Relaxed structures: C2/m Al2O3(100) on P-4m2 AlInAs2(001) [zincblende (100)]

2 cells of Al2O3(100) on 2 of AlInAs2(001), with [010] along [110]; the film is strained by +4.4% and +0.8% in the plane and −2.9% along its normal. The learned potential PET-MAD placed the film on the substrate, for up to three pairs of terminations. DFT then relaxed up to 6 Å on each side of the interface, with the rest of the substrate held and the rest of the film rigid, and the same atoms of each slab alone.

The interface (40 Al, 16 As, 8 In and 48 O atoms), relaxed in r2SCAN+rVV10:
112
Lattice="4.1398 4.1398 0 -4.1398 4.1398 0 0 0 57.6" pbc="T T F"
In -0.003 0.006 6.796
As 0 2.473 6.996
As 0.002 5.818 6.996
Al -2.069 6.206 8.423
Al 2.068 6.207 8.425
As -2.086 4.137 9.798
As 2.087 4.136 9.797
In 0 0 11.395
In 0 4.14 11.395
As 0 2.07 12.996
As 0 6.21 12.996
Al -2.07 2.07 14.344
Al 2.07 2.07 14.344
As -2.07 4.14 15.692
As 2.07 4.14 15.692
In 0 0 17.293
In 0 4.14 17.293
As 0 2.07 18.894
As 0 6.21 18.894
Al -2.07 2.07 20.242
Al 2.07 2.07 20.242
As -2.07 4.14 21.59
As 2.07 4.14 21.59
In 0 0 23.191
In 0 4.14 23.191
As -0.001 2.084 24.782
As 0.004 6.192 24.788
Al -2.073 6.187 26.139
Al -2.064 2.076 26.151
As -2.477 4.138 27.547
As 2.419 4.121 27.577
In -0.037 4.155 28.016
O 0.231 3.93 30.345
O -1.739 1.833 30.443
O 0.033 0.046 30.523
O 2.041 2.134 30.477
Al 2.277 4.048 30.561
Al 0.155 1.925 30.701
Al -2.923 2.992 31.181
Al -0.921 5.103 31.204
O -1.899 4.028 32.188
O 0.172 6.09 32.165
O 2.179 4.074 32.426
O 0.123 2.018 32.49
Al -0.896 0.929 33.405
Al 1.198 3.023 33.424
Al -1.985 4.108 34.037
Al 0.093 6.174 34.03
O -3.876 3.924 34.119
O -1.795 5.999 34.123
O -2.044 2.09 34.21
O 0.033 4.169 34.216
O -1.865 3.993 35.944
O 0.204 6.063 35.944
O -0.022 2.141 36.046
O 2.048 4.211 36.046
Al -1.917 1.966 36.106
Al 0.152 4.036 36.106
Al -3.012 5.129 36.782
Al -0.942 7.199 36.782
O -4.006 4.053 37.749
O -1.936 6.123 37.749
O -1.994 2.049 37.946
O 0.075 4.119 37.946
Al -0.919 3.045 38.914
Al 1.15 5.114 38.914
Al -4.085 4.135 39.589
Al -2.015 6.204 39.589
O 0.23 1.891 39.65
O 2.3 3.961 39.65
O -2.063 4.183 39.751
O 0.006 6.253 39.751
O -3.952 4.01 41.484
O -1.882 6.08 41.484
O -2.109 2.158 41.585
Al -1.934 4.052 41.646
O -0.039 4.228 41.585
Al 0.136 6.122 41.646
Al -0.959 1.006 42.322
Al 1.111 3.076 42.322
O 0.117 2 43.289
O 2.187 4.07 43.289
O -2.011 4.136 43.485
O 0.059 6.206 43.485
Al -3.006 3.061 44.454
Al -0.936 5.131 44.454
Al 0.038 2.081 45.129
Al 2.108 4.151 45.129
O -1.857 1.908 45.19
O 0.213 3.978 45.19
O -0.01 0.06 45.291
O 2.059 2.13 45.291
O 0.165 1.959 47.018
O 2.235 4.029 47.018
O -2.147 4.27 47.094
O -0.077 6.34 47.094
Al -4.034 4.085 47.208
Al -1.964 6.155 47.208
Al -0.995 3.116 47.796
Al 1.075 5.186 47.796
O -2.004 2.056 48.749
O 0.066 4.126 48.749
O -4.104 4.152 49.073
O -2.034 6.222 49.073
Al -3.059 5.177 50.069
Al -0.989 7.247 50.069
Al -2.018 2.067 50.559
Al 0.052 4.136 50.559
O -0.101 2.219 50.816
O -1.871 3.99 50.799
O 1.969 4.289 50.816
O 0.199 6.06 50.799

The strained slab of C2/m Al2O3(100) alone (32 Al and 48 O atoms), relaxed in r2SCAN+rVV10:
80
Lattice="4.1398 4.1398 0 -4.1398 4.1398 0 0 0 33.6" pbc="T T F"
O -0.005 0.053 6.625
O -1.778 1.826 6.606
O 2.065 2.123 6.625
O 0.291 3.896 6.606
Al 0.14 1.978 6.859
Al 2.21 4.047 6.859
Al -2.959 3.007 7.352
Al -0.889 5.077 7.352
O -1.915 4.032 8.348
O 0.155 6.102 8.348
O 0.126 1.992 8.668
O 2.196 4.062 8.668
Al -0.882 0.93 9.623
Al 1.188 3 9.623
Al -1.982 4.1 10.212
Al 0.088 6.17 10.212
O -3.868 3.916 10.317
O -1.798 5.986 10.317
O -2.043 2.09 10.395
O 0.027 4.16 10.395
O -1.867 3.987 12.127
O 0.203 6.057 12.127
O -0.023 2.135 12.228
O 2.047 4.205 12.228
Al -1.919 1.96 12.289
Al 0.151 4.029 12.289
Al -3.013 5.123 12.964
Al -0.943 7.193 12.964
O -4.007 4.047 13.932
O -1.937 6.117 13.932
O -1.996 2.043 14.128
O 0.074 4.113 14.128
Al -0.921 3.038 15.097
Al 1.149 5.108 15.097
O 0.229 1.885 15.833
O 2.299 3.955 15.833
Al -4.086 4.128 15.771
Al -2.016 6.198 15.771
O -2.065 4.176 15.934
O 0.005 6.246 15.934
O -3.953 4.004 17.666
O -1.883 6.074 17.666
O -2.11 2.151 17.768
Al -1.935 4.046 17.828
O -0.04 4.221 17.768
Al 0.135 6.116 17.828
Al -0.96 1 18.504
Al 1.11 3.07 18.504
O 0.116 1.994 19.471
O 2.186 4.064 19.471
O -2.012 4.13 19.668
O 0.058 6.2 19.668
Al -3.007 3.055 20.636
Al -0.937 5.125 20.636
Al 0.037 2.075 21.311
Al 2.107 4.145 21.311
O -1.857 1.902 21.372
O 0.212 3.972 21.372
O -0.011 0.053 21.473
O 2.058 2.123 21.473
O 0.164 1.953 23.201
O 2.234 4.023 23.201
O -2.148 4.264 23.276
O -0.078 6.333 23.276
Al -4.035 4.079 23.39
Al -1.965 6.149 23.39
Al -0.996 3.11 23.979
Al 1.074 5.18 23.979
O -2.005 2.05 24.932
O 0.065 4.12 24.932
O -4.105 4.146 25.256
O -2.035 6.216 25.256
Al -3.06 5.171 26.251
Al -0.99 7.241 26.251
Al -2.018 2.061 26.742
Al 0.051 4.13 26.742
O -0.102 2.213 26.999
O -1.872 3.984 26.981
O 1.968 4.283 26.999
O 0.198 6.054 26.981
